Relaxed structures from a DFT study of gaseous SiMeBr2; name: dibromo(methyl)silicon

They can include metastable forms and fragments. An ion may have rearranged or come apart. Learned potentials proposed many of the starting structures.

The neutral form of SiMeBr2 (2 Br, 1 C, 3 H and 1 Si atoms, doublet), relaxed in ωB97X-D3(BJ):
7
pbc="F F F"
Si 0.326 -0.468 -0.897
C -0.727 0.163 0.508
H -1.21 -0.671 1.02
H -1.49 0.846 0.127
H -0.091 0.698 1.218
Br 1.309 1.251 -1.892
Br 1.883 -1.819 -0.084

The cation of SiMeBr2 (2 Br, 1 C, 3 H and 1 Si atoms, charge +1, singlet), relaxed in ωB97X-D3(BJ):
7
pbc="F F F"
Si 0.664 -0.197 -0.55
C -0.723 0.196 0.558
H -1.194 -0.724 0.915
H -1.447 0.838 0.053
H -0.319 0.735 1.424
Br 1.208 1.099 -2.123
Br 1.811 -1.947 -0.277

The anion of SiMeBr2 (2 Br, 1 C, 3 H and 1 Si atoms, charge -1, singlet), relaxed in ωB97X-D3(BJ):
7
pbc="F F F"
Si 0.144 -0.583 -1.129
C -0.699 0.119 0.448
H -1.2 -0.7 0.979
H -1.458 0.853 0.15
H 0.01 0.599 1.126
Br 1.326 1.432 -1.638
Br 1.876 -1.721 0.064
